Relaxed point defects in CaBiTaO5 (Pbca)

Each is one defect in a periodic cell, named by the atoms that it adds and removes. Nearby atoms may have rearranged, and its site needn't be the most stable one. Unless it was free, the lattice is the bulk crystal's, which may come from another functional.

O in place of one Bi atom (Bi15Ca16O81Ta16, charge +2, atomic moments summing to 0.9 μB), loosely relaxed in r2SCAN:
128
Lattice="-10.9639 0 0 -5.4819 0 10.4182 0 16.0822 0" pbc="T T T"
O -6.657 5.79 0.045
O -1.68 13.847 0.003
O -4.269 7.603 0.064
O -9.689 7.78 0.051
O -9.524 15.588 0.108
O -4.019 15.565 0.107
Ta -5.617 6.839 1.222
Ta -11.025 6.96 1.219
Ta -8.199 14.811 1.224
Ta -2.619 14.911 1.223
Ca -2.879 9.146 1.337
Ca -8.303 9.22 1.304
Ca -10.842 1.103 1.411
Ca -5.386 1.075 1.367
Bi -8.465 3.902 1.495
Bi -2.989 3.911 1.504
Bi -5.212 11.891 1.482
O -10.982 11.225 1.862
O -4.953 5.196 1.99
O -10.421 5.296 1.966
O -8.688 13.177 1.997
O -3.316 13.286 2.063
O -6.849 2.657 2.325
O -1.35 2.708 2.343
O -1.221 10.777 2.307
O -6.843 7.68 2.435
O -1.356 7.703 2.426
O -6.901 10.716 2.371
O -6.804 15.492 2.412
O -1.339 15.663 2.485
O -9.97 10.66 2.595
O -4.116 7.644 2.718
O -9.556 7.738 2.737
O -9.545 15.587 2.734
O -4.05 10.703 2.776
O -4.112 15.752 2.752
O -9.581 2.7 2.88
O -4.094 2.693 2.857
O -7.679 5.231 3.214
O -2.224 5.228 3.194
O -6.04 13.116 3.456
Bi -7.949 12.077 3.645
O -11.728 13.266 3.628
Bi -11.199 3.945 3.693
Bi -5.731 3.899 3.693
Ca -8.09 1.069 3.789
Ca -2.601 1.14 3.827
Ca -5.594 9.173 3.801
Ca -11.124 9.023 3.928
Bi -2.655 12.204 3.874
Ta -2.924 6.828 3.984
Ta -8.325 6.875 3.964
Ta -10.863 14.869 4.03
Ta -5.313 14.891 3.971
O -4.056 13.823 4.983
O -3.97 5.792 5.138
O -6.993 7.606 5.129
O -6.665 15.533 5.125
O -9.397 5.885 5.15
O -12.516 7.537 5.161
O -3.872 8.538 5.22
O -9.753 13.821 5.221
O -12.15 15.684 5.183
O -4.338 0.424 5.301
O -9.787 0.478 5.278
O -6.712 2.199 5.262
O -12.173 2.294 5.28
O -9.314 8.662 5.277
O -12.425 10.298 5.289
O -6.817 10.363 5.409
Ta -11.142 1.199 6.435
Ta -13.494 9.222 6.386
Ta -5.668 1.203 6.464
Ta -7.969 9.304 6.465
Ca -10.785 6.911 6.646
Ca -5.329 6.911 6.612
Ca -13.863 14.996 6.611
Ca -8.381 14.981 6.641
Bi -8.467 4.117 6.706
Bi -5.34 12.133 6.657
Bi -10.671 12.201 6.652
Bi -13.932 4.094 6.751
O -14.252 10.898 7.088
O -10.432 2.821 7.209
O -4.983 2.816 7.229
O -8.724 10.895 7.212
O -12.411 13.319 7.433
O -12.309 5.337 7.542
O -6.835 5.341 7.529
O -6.891 13.381 7.546
O -12.374 0.382 7.692
O -6.892 0.378 7.687
O -12.246 8.477 7.679
O -6.741 8.472 7.736
O -14.987 8.41 7.872
O -15.12 0.355 7.985
O -9.657 0.358 7.972
O -9.55 8.469 7.976
O -15.051 5.336 8.119
O -9.565 5.352 8.087
O -15.115 13.317 8.122
O -9.635 13.363 8.132
O -7.736 2.831 8.422
O -5.918 10.938 8.39
O -13.191 2.798 8.456
O -11.699 10.958 8.623
Bi -13.542 12.09 8.783
Bi -11.186 4.115 8.924
Bi -5.733 4.159 8.932
Ca -13.529 6.914 9.005
Ca -8.068 6.938 8.98
Bi -7.976 12.189 8.982
Ca -11.164 14.902 9.017
Ta -5.16 9.344 9.111
Ca -5.671 14.935 9.058
Ta -13.882 1.152 9.205
Ta -8.44 1.218 9.186
Ta -10.834 9.236 9.187
O -14.636 10.517 9.877
O -12.845 13.587 10.205
O -12.111 8.468 10.337
O -12.597 0.276 10.355
O -7.132 0.486 10.386
O -14.875 2.216 10.409
O -9.501 2.248 10.35
O -6.54 5.995 10.372
O -6.463 8.845 10.393
O -9.816 10.344 10.363

O in place of one Bi atom (Bi15Ca16O81Ta16, charge +4, atomic moments summing to 0.9 μB), loosely relaxed in r2SCAN:
128
Lattice="-10.9639 0 0 -5.4819 0 10.4182 0 16.0822 0" pbc="T T T"
O -1.671 0.471 0.041
O -6.666 5.773 0.034
O -9.72 7.78 0.013
O -4.284 7.601 0.08
O -4.421 10.32 0.087
O -9.521 15.537 0.142
O -4.019 15.529 0.091
Ta -5.625 6.812 1.214
Ta -11.028 6.956 1.225
Ta -8.17 14.811 1.235
Ta -2.579 14.934 1.179
Ca -2.871 9.132 1.336
Ca -8.302 9.216 1.269
Ca -10.811 1.092 1.433
Ca -5.358 1.076 1.373
Bi -8.455 3.896 1.5
Bi -2.968 3.906 1.534
Bi -5.253 11.934 1.471
O -10.969 11.344 1.846
O -4.937 5.203 2.009
O -10.397 5.32 1.993
O -8.667 13.204 2.049
O -3.251 13.248 2.012
O -1.233 10.88 2.249
O -6.837 2.653 2.329
O -6.867 10.721 2.348
O -1.339 2.682 2.369
O -6.85 7.684 2.406
O -1.356 7.718 2.43
O -6.704 15.459 2.444
O -12.188 15.477 2.543
O -9.988 10.721 2.556
O -4.12 7.678 2.731
O -9.571 7.8 2.732
O -4.032 15.716 2.73
O -9.491 15.62 2.766
O -9.565 2.697 2.899
O -4.081 2.682 2.886
O -4.004 10.83 2.927
O -7.679 5.235 3.204
O -2.2 5.253 3.19
O -6.01 13.079 3.498
Bi -11.182 3.94 3.708
Bi -5.724 3.882 3.707
Bi -7.942 12.065 3.68
Ca -8.052 1.076 3.796
Ca -5.654 9.16 3.812
Bi -2.628 12.203 3.777
Ca -2.588 1.118 3.85
Ta -8.359 6.87 3.927
Ca -11.168 9.114 3.902
Ta -5.293 14.862 3.924
Ta -2.929 6.851 3.968
O -11.78 13.1 4.125
Ta -10.817 14.947 4.075
O -3.856 13.633 4.851
O -12.86 10.488 4.961
O -3.933 5.79 5.141
O -9.449 5.918 5.118
O -7.074 7.633 5.126
O -12.583 7.71 5.145
O -9.695 13.759 5.114
O -6.632 15.423 5.123
O -9.819 0.371 5.235
O -6.616 2.115 5.239
O -12.146 15.708 5.204
O -4.322 0.242 5.294
O -12.167 2.283 5.297
O -4.01 8.494 5.254
O -9.399 8.754 5.312
O -6.839 10.38 5.421
Ta -13.641 9.241 6.36
Ta -5.612 1.135 6.484
Ta -11.144 1.19 6.454
Ta -8.003 9.316 6.472
Ca -5.359 6.901 6.586
Ca -10.807 6.977 6.622
Bi -10.708 12.206 6.644
Ca -13.825 14.93 6.603
Ca -8.365 14.945 6.63
Bi -13.928 4.105 6.735
Bi -8.472 4.134 6.697
Bi -5.353 12.12 6.667
O -14.246 10.936 7.098
O -10.418 2.815 7.191
O -4.956 2.768 7.231
O -8.743 10.91 7.222
O -6.838 5.333 7.529
O -12.311 5.366 7.518
O -12.396 13.328 7.485
O -12.254 8.631 7.58
O -6.888 13.376 7.556
O -12.357 0.384 7.704
O -6.862 0.355 7.697
O -6.733 8.477 7.739
O -14.958 8.448 7.827
O -9.634 0.367 7.943
O -15.083 0.328 7.982
O -9.561 8.493 8.011
O -15.061 5.337 8.098
O -9.569 5.373 8.051
O -15.105 13.32 8.118
O -9.635 13.389 8.065
O -7.735 2.813 8.402
O -5.934 10.948 8.396
O -13.176 2.801 8.463
O -11.668 11.02 8.688
Bi -13.547 12.093 8.814
Bi -11.185 4.137 8.903
Bi -5.724 4.147 8.918
Ca -13.535 6.919 8.976
Ca -8.077 6.934 8.986
Bi -7.998 12.198 8.96
Ca -11.159 14.896 9.019
Ta -5.195 9.339 9.101
Ca -5.639 14.905 9.06
Ta -13.866 1.16 9.205
Ta -8.436 1.216 9.18
Ta -10.859 9.266 9.2
O -14.658 10.517 9.872
O -9.503 2.231 10.33
O -12.156 8.44 10.259
O -12.813 13.567 10.259
O -12.6 0.275 10.384
O -14.883 2.19 10.407
O -6.551 5.988 10.393
O -6.485 8.877 10.393
O -7.154 13.84 10.396

O in place of one Bi atom (Bi15Ca16O81Ta16, charge -2, atomic moments summing to 0.9 μB), loosely relaxed in r2SCAN:
128
Lattice="-10.9639 0 0 -5.4819 0 10.4182 0 16.0822 0" pbc="T T T"
O -6.73 5.783 0.048
O -1.203 5.818 0.014
O -7.03 13.885 0.049
O -4.287 7.492 0.09
O -9.754 7.555 0.069
O -9.376 15.648 0.083
O -3.937 15.657 0.084
Ta -11.13 6.872 1.201
Ta -5.694 6.853 1.212
Ta -2.562 14.925 1.198
Ta -8.096 14.843 1.288
Ca -10.803 1.128 1.409
Ca -5.349 1.151 1.395
Ca -2.925 9.09 1.35
Ca -8.442 9.253 1.444
Bi -8.474 3.938 1.493
Bi -3.004 3.958 1.505
Bi -5.233 11.966 1.485
O -11.267 10.827 1.732
O -10.483 5.181 1.915
O -5.017 5.203 1.982
O -8.735 13.271 2.032
O -3.213 13.311 2.014
O -6.845 2.712 2.34
O -1.365 2.722 2.311
O -6.838 10.783 2.294
O -1.433 7.64 2.443
O -6.931 7.675 2.441
O -1.48 10.641 2.4
O -1.335 15.724 2.447
O -6.827 15.716 2.461
O -9.67 7.577 2.736
O -4.181 7.644 2.74
O -4.069 15.777 2.725
O -4.079 10.743 2.805
O -9.58 15.708 2.772
O -9.581 2.71 2.874
O -4.099 2.734 2.884
O -7.725 5.207 3.208
O -2.258 5.212 3.223
O -9.378 10.415 3.249
O -5.885 13.296 3.165
O -11.653 13.292 3.464
Bi -5.744 3.946 3.704
Bi -11.209 3.954 3.675
Bi -8.099 11.946 3.672
Ca -8.075 1.12 3.808
Ca -2.577 1.159 3.801
Ca -11.07 9.129 3.825
Ca -5.63 9.2 3.767
Bi -2.545 12.138 3.763
Ta -5.266 14.901 3.944
Ta -8.393 6.851 3.993
Ta -2.918 6.867 3.981
Ta -10.83 14.86 3.994
O -12.494 7.526 5.12
O -6.976 7.52 5.073
O -4.114 13.873 5.05
O -12.106 15.708 5.149
O -12.163 2.315 5.249
O -9.41 5.741 5.162
O -3.95 5.81 5.157
O -3.868 8.552 5.217
O -9.748 13.901 5.214
O -6.599 15.577 5.152
O -4.255 0.532 5.297
O -9.711 0.588 5.34
O -6.681 2.238 5.259
O -9.355 8.4 5.313
O -12.408 10.287 5.301
O -6.92 10.272 5.33
Ta -11.132 1.229 6.413
Ta -5.633 1.198 6.437
Ta -8.036 9.246 6.433
Ta -13.511 9.26 6.414
Ca -10.803 6.904 6.607
Ca -5.352 6.915 6.587
Ca -13.829 14.997 6.615
Ca -8.344 14.991 6.633
Bi -13.954 4.126 6.712
Bi -8.475 4.106 6.699
Bi -5.267 12.144 6.688
Bi -10.725 12.196 6.725
O -4.972 2.839 7.201
O -10.463 2.859 7.216
O -8.759 10.844 7.201
O -14.231 10.877 7.154
O -12.319 5.345 7.533
O -6.837 5.328 7.515
O -12.35 13.417 7.537
O -6.874 13.372 7.53
O -6.856 8.381 7.648
O -12.365 0.422 7.662
O -6.869 0.395 7.685
O -12.309 8.415 7.666
O -15.055 8.378 7.884
O -15.101 0.388 7.959
O -9.621 0.403 7.976
O -9.593 8.398 7.969
O -15.108 13.404 8.037
O -15.064 5.346 8.089
O -9.572 5.332 8.086
O -9.601 13.382 8.142
O -5.975 10.845 8.344
O -7.711 2.841 8.44
O -13.212 2.871 8.431
O -11.522 10.872 8.429
Bi -11.217 4.12 8.917
Bi -5.733 4.129 8.919
Bi -13.52 12.179 8.936
Ca -13.562 6.937 9.009
Ca -8.079 6.923 8.998
Bi -7.949 12.17 8.95
Ca -11.121 14.993 9.024
Ca -5.601 14.963 9.035
Ta -13.876 1.222 9.206
Ta -8.399 1.217 9.208
Ta -10.822 9.245 9.165
Ta -5.221 9.262 9.169
O -14.937 10.249 10.075
O -12.474 0.6 10.3
O -6.594 8.554 10.344
O -9.742 10.26 10.326
O -7.033 0.519 10.352
O -14.94 2.283 10.36
O -9.439 2.286 10.37
O -12.121 8.498 10.354
O -7.124 13.894 10.351

O in place of one Bi atom (Bi15Ca16O81Ta16, charge -4, atomic moments summing to 0.9 μB), loosely relaxed in r2SCAN:
128
Lattice="-10.9639 0 0 -5.4819 0 10.4182 0 16.0822 0" pbc="T T T"
O -6.692 5.768 0.034
O -1.188 5.792 0.002
O -4.255 7.443 0.119
O -9.701 7.492 0.12
O -6.957 13.939 0.131
O -3.941 15.684 0.103
O -9.263 15.945 0.091
O -9.577 13.484 0.192
Ta -11.114 6.828 1.208
Ta -5.667 6.83 1.228
Ta -2.633 14.839 1.224
Ta -8.27 14.712 1.272
Ca -10.808 1.146 1.387
Ca -5.367 1.093 1.404
Ca -2.853 9.146 1.413
Bi -8.463 3.91 1.513
Bi -3.019 3.922 1.521
Ca -8.43 9.192 1.468
Bi -5.304 11.929 1.518
O -10.487 5.125 1.912
O -5.035 5.166 2.006
O -3.261 13.208 1.961
O -1.374 2.694 2.314
O -8.718 13.169 2.263
O -6.846 2.661 2.371
O -1.446 7.533 2.446
O -6.891 10.72 2.351
O -6.919 15.638 2.384
O -1.396 15.708 2.385
O -6.936 7.606 2.47
O -1.447 10.487 2.492
O -9.659 15.644 2.722
O -4.123 15.679 2.748
O -9.684 7.529 2.768
O -4.179 7.622 2.751
O -4.204 10.682 2.81
O -9.586 2.664 2.861
O -4.107 2.681 2.886
O -9.417 10.347 3.2
O -5.94 13.21 3.212
O -7.737 5.15 3.297
O -2.28 5.141 3.304
O -11.675 13.276 3.419
Bi -2.423 11.83 3.648
Bi -11.218 3.915 3.687
Bi -5.75 3.888 3.738
Ca -8.091 1.037 3.772
Ca -2.605 1.09 3.783
Ca -11.128 9.139 3.816
Ca -5.636 9.139 3.789
Bi -8.125 11.78 3.812
Ta -5.366 14.836 3.947
Ta -8.409 6.815 4.02
Ta -2.914 6.845 3.991
Ta -10.854 14.794 4.002
O -12.497 7.479 5.128
O -7 7.481 5.11
O -6.694 15.59 5.106
O -12.155 15.672 5.114
O -12.189 2.286 5.215
O -9.459 5.73 5.184
O -4.005 5.833 5.16
O -3.848 8.579 5.236
O -9.785 13.875 5.247
O -4.32 13.895 5.192
O -9.745 0.546 5.308
O -4.3 0.545 5.283
O -6.736 2.222 5.268
O -9.374 8.389 5.342
O -6.922 10.197 5.353
O -12.339 10.262 5.442
Ta -11.148 1.212 6.387
Ta -5.657 1.186 6.44
Ta -8.073 9.219 6.477
Ta -13.53 9.277 6.491
Ca -10.819 6.922 6.624
Ca -5.366 6.922 6.619
Bi -5.24 12.141 6.628
Ca -8.356 14.947 6.643
Ca -13.853 14.975 6.6
Bi -8.481 4.103 6.692
Bi -13.959 4.153 6.667
Bi -10.847 12.21 6.822
O -4.984 2.843 7.171
O -10.48 2.851 7.171
O -14.278 10.849 7.214
O -8.779 10.836 7.187
O -6.85 5.328 7.509
O -12.322 5.352 7.516
O -6.882 13.323 7.484
O -12.388 0.418 7.608
O -6.864 0.343 7.674
O -12.326 8.388 7.717
O -6.871 8.37 7.692
O -12.389 13.475 7.651
O -15.094 0.396 7.949
O -15.074 8.347 7.926
O -9.623 0.397 7.968
O -9.589 8.385 7.994
O -15.119 13.406 7.983
O -15.07 5.343 8.078
O -9.583 5.316 8.094
O -9.619 13.379 8.184
O -13.229 2.922 8.346
O -7.722 2.82 8.408
O -5.962 10.845 8.375
O -11.501 10.853 8.488
Bi -11.241 4.092 8.895
Bi -5.725 4.108 8.907
Bi -7.956 12.167 8.94
Ca -13.557 6.92 9.026
Ca -8.086 6.9 9.022
Ca -11.132 15.026 9.036
Bi -13.674 12.289 9.146
Ca -5.526 14.927 9.129
Ta -8.39 1.206 9.216
Ta -13.874 1.286 9.194
Ta -10.805 9.251 9.205
Ta -5.227 9.283 9.183
O -12.329 0.863 10.14
O -14.938 10.23 10.136
O -6.985 0.567 10.301
O -14.949 2.44 10.306
O -9.681 10.233 10.333
O -7.207 13.922 10.283
O -9.403 2.29 10.402
O -12.088 8.497 10.415
O -6.537 8.54 10.389

Ca in place of one O atom (Bi16Ca17O79Ta16, charge +2), loosely relaxed in r2SCAN:
128
Lattice="-10.9639 0 0 -5.4819 0 10.4182 0 16.0822 0" pbc="T T T"
O -6.706 5.96 -0.001
O -9.795 7.64 0.034
O -3.949 15.556 0.007
O -1.219 5.833 0.075
O -4.314 7.688 0.078
O -1.551 13.749 0.061
O -9.429 15.491 0.063
Ta -8.015 14.804 1.133
Bi -2.993 3.863 1.25
Ta -11.148 6.939 1.199
Ta -5.647 6.914 1.206
Ta -2.615 14.816 1.192
Ca -10.879 0.972 1.295
Ca -5.396 1.079 1.4
Ca -8.378 9.177 1.387
Ca -2.918 9.191 1.381
Bi -8.668 3.727 1.487
Bi -10.732 11.915 1.49
Bi -5.266 11.927 1.495
O -4.982 5.163 1.811
O -10.492 5.276 1.924
O -3.298 13.219 2
O -8.741 13.271 1.997
O -1.338 2.65 2.153
O -6.894 10.729 2.345
O -1.393 10.71 2.304
O -6.909 7.659 2.449
O -6.786 15.562 2.416
O -1.439 7.681 2.452
O -1.383 15.606 2.453
O -6.979 2.596 2.579
O -4.065 2.669 2.693
O -9.639 7.631 2.724
O -4.181 7.619 2.713
O -4.076 15.707 2.716
O -4.148 10.675 2.834
O -9.615 15.81 2.786
O -9.615 10.714 2.878
O -2.29 5.168 3.098
O -7.656 5.194 3.238
O -11.486 13.159 3.301
O -5.94 13.158 3.289
Bi -11.358 3.999 3.489
Bi -5.54 3.96 3.565
Bi -7.991 11.927 3.725
Bi -2.528 11.882 3.708
Ca -2.599 1.148 3.772
Ca -11.1 9.13 3.806
Ca -5.643 9.14 3.81
Ca -7.908 0.745 3.893
Ta -2.928 6.823 3.941
Ta -10.846 14.856 3.873
Ta -8.394 6.827 3.974
Ta -5.23 14.801 3.962
Ca -8.5 3.495 4.517
O -4.018 5.76 5.05
O -9.394 5.624 5.105
O -12.521 7.451 5.116
O -7.045 7.521 5.124
O -4.08 13.857 5.091
O -9.665 14.139 5.128
O -11.911 15.835 5.116
O -9.679 1.576 5.211
O -3.893 8.483 5.232
O -12.468 10.248 5.229
O -7.081 10.252 5.211
O -6.571 15.478 5.156
O -4.278 0.58 5.286
O -6.753 2.239 5.337
O -9.419 8.396 5.275
O -12.383 2.451 5.367
Ta -11.167 1.459 6.4
Ta -13.529 9.221 6.402
Ta -8.081 9.189 6.418
Ta -5.615 1.252 6.485
Ca -10.829 6.858 6.6
Ca -5.345 6.908 6.595
Ca -13.783 15.037 6.57
Bi -13.911 4.15 6.712
Bi -10.686 12.18 6.666
Bi -5.218 12.156 6.676
Ca -8.256 14.88 6.704
O -14.212 10.879 7.111
O -8.75 10.829 7.174
O -4.984 2.872 7.252
Bi -8.516 4.087 7.337
O -10.618 2.912 7.483
O -12.323 13.4 7.454
O -12.296 5.33 7.623
O -12.291 8.414 7.63
O -6.832 13.346 7.561
O -6.884 0.425 7.697
O -12.392 0.489 7.663
O -6.835 5.378 7.734
O -6.819 8.436 7.65
O -9.582 0.382 7.853
O -9.567 8.383 7.921
O -15.043 8.468 7.907
O -15.126 0.352 7.953
O -15.049 5.45 8.043
O -15.053 13.388 8.014
O -9.578 13.358 8.072
O -11.451 10.882 8.286
O -5.954 10.88 8.361
O -13.344 2.885 8.474
O -9.615 5.313 8.598
O -7.594 2.823 8.792
Bi -13.437 12.149 8.822
Bi -7.977 12.088 8.907
Ca -11.117 14.988 8.905
Bi -5.554 4.223 9.029
Ca -13.576 6.998 8.992
Ca -5.618 14.885 8.997
Ta -13.863 1.167 9.142
Ca -8.066 7.021 9.096
Ta -10.776 9.274 9.141
Ta -8.423 1.076 9.223
Bi -11.436 4.145 9.194
Ta -5.296 9.262 9.167
O -7.072 0.334 10.344
O -12.543 0.446 10.325
O -9.515 2.17 10.334
O -6.668 8.58 10.33
O -12.137 8.663 10.323
O -15.242 10.337 10.345
O -9.719 10.368 10.264
O -14.94 2.131 10.409
O -12.456 13.785 10.384

Ca in place of one O atom (Bi16Ca17O79Ta16, charge +4), loosely relaxed in r2SCAN:
128
Lattice="-10.9639 0 0 -5.4819 0 10.4182 0 16.0822 0" pbc="T T T"
O -1.547 13.77 0.03
O -9.408 15.583 0.037
O -9.377 2.245 0.081
O -9.775 7.477 0.087
O -4.325 7.568 0.073
O -1.22 5.701 0.174
O -6.883 5.828 0.224
Ta -8.03 14.823 1.128
Bi -3.039 3.816 1.238
Bi -8.317 4.226 1.195
Ta -2.617 14.813 1.171
Ca -10.874 0.988 1.254
Ta -11.122 6.824 1.255
Ta -5.666 6.94 1.251
Ca -5.374 1.024 1.355
Ca -2.894 9.147 1.392
Ca -8.378 9.16 1.4
Bi -10.734 11.883 1.482
Bi -5.252 11.91 1.483
O -4.961 5.167 1.835
O -10.361 5.077 1.978
O -3.279 13.211 1.98
O -8.755 13.282 1.972
O -1.341 2.631 2.241
O -6.89 10.728 2.334
O -1.387 10.675 2.312
O -6.803 15.591 2.394
O -1.387 15.612 2.419
O -7.317 2.767 2.507
O -1.461 7.557 2.504
O -6.914 7.709 2.507
O -4.157 2.655 2.701
O -9.676 7.594 2.742
O -4.218 7.627 2.705
O -4.086 15.687 2.7
O -9.623 15.812 2.744
O -4.136 10.674 2.836
O -9.611 10.7 2.877
O -7.685 5.275 3.129
O -2.328 5.098 3.227
O -11.479 13.158 3.272
O -5.946 13.165 3.261
Bi -11.572 4.012 3.636
Bi -5.523 4.022 3.618
Bi -7.994 11.936 3.703
Bi -2.519 11.883 3.698
Ca -2.624 1.105 3.761
Ca -11.109 9.126 3.8
Ca -5.637 9.181 3.837
Ta -10.847 14.857 3.838
Ca -7.937 0.728 3.894
Ta -8.392 6.893 4.009
Ta -2.979 6.858 3.99
Ta -5.232 14.783 3.96
Ca -8.528 3.542 4.38
O -9.758 1.692 5.045
O -4.152 5.722 4.967
O -9.326 5.629 5.115
O -4.087 13.854 5.101
O -9.661 14.176 5.101
O -6.569 15.484 5.143
O -11.901 15.873 5.083
O -12.548 7.37 5.171
O -7.028 7.537 5.163
O -3.879 8.427 5.236
O -12.485 10.203 5.232
O -7.073 10.27 5.241
O -4.267 0.578 5.294
O -6.74 2.25 5.253
O -12.439 2.494 5.345
O -9.403 8.409 5.276
Ta -11.184 1.463 6.329
Ta -5.616 1.266 6.449
Ta -13.528 9.214 6.433
Ta -8.066 9.205 6.444
Ca -10.789 6.86 6.62
Ca -5.345 6.9 6.628
Ca -13.795 15.056 6.592
Bi -5.205 12.143 6.707
Bi -10.685 12.169 6.694
Ca -8.242 14.851 6.697
Bi -13.925 4.164 6.778
O -14.202 10.855 7.144
O -4.998 2.909 7.202
Bi -8.416 4.096 7.219
O -8.75 10.826 7.201
O -10.587 2.944 7.383
O -12.322 13.401 7.467
O -12.388 0.56 7.617
O -12.277 5.37 7.648
O -6.822 13.33 7.577
O -6.891 0.447 7.661
O -12.272 8.428 7.654
O -6.818 8.436 7.693
O -9.578 0.418 7.787
O -6.802 5.385 7.759
O -15.037 8.438 7.944
O -15.129 0.43 7.969
O -9.549 8.379 7.951
O -15.044 13.399 8.032
O -15.038 5.441 8.111
O -9.571 13.367 8.073
O -11.433 10.875 8.334
O -9.571 5.335 8.434
O -5.952 10.857 8.406
O -13.315 2.947 8.523
O -7.609 2.843 8.759
Bi -7.973 12.103 8.927
Bi -13.428 12.175 8.852
Ca -11.121 15.018 8.871
Bi -5.565 4.174 9.044
Ca -13.54 6.991 9.012
Ca -5.606 14.91 8.981
Bi -11.306 4.119 9.066
Ca -8.031 6.973 9.125
Ta -10.778 9.239 9.148
Ta -8.411 1.084 9.174
Ta -13.884 1.217 9.206
Ta -5.314 9.221 9.181
O -7.061 0.364 10.301
O -12.509 0.471 10.282
O -9.501 2.187 10.325
O -9.738 10.284 10.317
O -12.114 8.517 10.354
O -6.617 8.452 10.396
O -15.255 10.251 10.38
O -12.472 13.818 10.365
O -9.423 15.586 10.395

Ca in place of one O atom (Bi16Ca17O79Ta16, charge -2), loosely relaxed in r2SCAN:
128
Lattice="-10.9639 0 0 -5.4819 0 10.4182 0 16.0822 0" pbc="T T T"
O -6.681 5.967 0.048
O -1.571 13.836 0.047
O -9.869 7.599 0.101
O -4.327 7.591 0.081
O -7.082 13.77 0.073
O -9.524 15.498 0.1
O -3.997 15.515 0.067
Bi -8.253 4.08 0.172
O -1.142 5.787 0.158
Ta -8.097 14.894 1.198
Ta -2.624 14.889 1.213
Ca -10.897 1.094 1.298
Ta -5.607 6.851 1.303
Ca -5.503 1.207 1.439
Ta -11.038 6.727 1.409
Ca -8.366 9.192 1.376
Ca -2.877 9.202 1.376
Bi -2.808 3.868 1.456
Bi -10.727 11.98 1.502
Bi -5.261 11.975 1.497
O -4.989 5.173 1.974
O -3.263 13.236 1.997
O -8.799 13.324 2.069
O -6.891 10.776 2.342
O -1.386 10.758 2.33
O -10.491 5.26 2.415
O -1.342 7.735 2.428
O -1.357 15.694 2.434
O -12.213 2.715 2.46
O -6.852 7.753 2.464
O -6.847 15.658 2.466
O -4.021 2.651 2.741
O -4.145 7.743 2.723
O -4.121 15.686 2.701
O -6.92 2.561 2.818
O -9.538 7.729 2.754
O -9.61 15.852 2.751
O -2.364 5.349 2.936
O -9.614 10.781 2.892
O -4.13 10.766 2.865
Ca -8.716 3.947 3.07
O -5.994 13.224 3.201
O -11.495 13.251 3.198
O -7.264 5.445 3.621
Bi -7.993 12.015 3.732
Bi -2.499 11.987 3.702
Ca -2.656 1.046 3.773
Bi -5.545 3.876 3.75
Ca -11.084 9.179 3.802
Ca -5.624 9.249 3.822
Ta -2.902 6.875 3.903
Ca -7.993 0.878 4.007
Ta -10.81 14.89 3.96
Ta -5.322 14.865 3.98
Ta -8.314 6.985 4.057
Bi -11.449 3.828 4.258
O -3.98 5.838 5.02
O -9.414 5.813 5.053
O -12.522 7.57 5.1
O -9.726 13.833 5.098
O -4.233 13.804 5.084
O -12.221 15.449 5.078
O -6.741 15.392 5.142
O -4.464 0.494 5.202
O -6.995 7.78 5.186
O -9.881 0.419 5.31
O -9.376 8.54 5.288
O -3.909 8.582 5.262
O -12.427 10.296 5.287
O -6.995 10.396 5.331
O -12.377 2.043 5.366
O -6.904 2.164 5.546
Ta -13.495 9.213 6.416
Ta -11.174 1.126 6.516
Ta -5.682 1.187 6.545
Bi -13.875 4.135 6.547
Ta -8.022 9.247 6.47
Ca -10.799 6.868 6.586
Ca -5.315 6.965 6.55
Ca -13.851 14.827 6.585
Bi -10.719 12.114 6.698
Bi -5.267 12.089 6.711
Ca -8.402 14.884 6.674
Bi -8.351 4.162 6.805
O -10.479 2.788 7.125
O -14.199 10.855 7.163
O -8.742 10.872 7.236
O -4.919 2.756 7.258
O -12.303 5.293 7.489
O -12.356 13.298 7.536
O -6.881 13.325 7.546
O -6.786 5.428 7.581
O -12.281 8.364 7.646
O -12.359 0.138 7.68
O -6.909 0.294 7.743
O -6.786 8.437 7.672
O -15.061 5.462 7.792
O -15.112 0.205 7.888
O -9.686 0.315 7.947
O -9.52 8.41 7.937
O -15.032 8.441 7.951
O -13.124 2.548 8.08
O -9.54 5.418 8.052
O -15.094 13.312 8.092
O -9.62 13.329 8.11
O -11.463 10.833 8.361
O -5.971 10.875 8.413
O -7.8 2.802 8.469
Bi -11.212 4.072 8.915
Bi -13.48 12.07 8.898
Bi -7.982 12.105 8.945
Ta -13.865 1.102 9.035
Bi -5.472 4.247 8.97
Ca -13.619 6.911 8.978
Ca -5.649 14.871 8.999
Ca -8.038 6.919 9.059
Ca -11.131 14.858 9.055
Ta -8.499 1.199 9.188
Ta -10.771 9.229 9.182
Ta -5.317 9.222 9.227
O -15.042 2.135 10.107
O -6.794 8.688 10.24
O -12.624 0.403 10.343
O -9.675 2.177 10.26
O -12.182 8.673 10.299
O -9.734 10.323 10.323
O -7.179 0.529 10.411
O -15.247 10.327 10.374
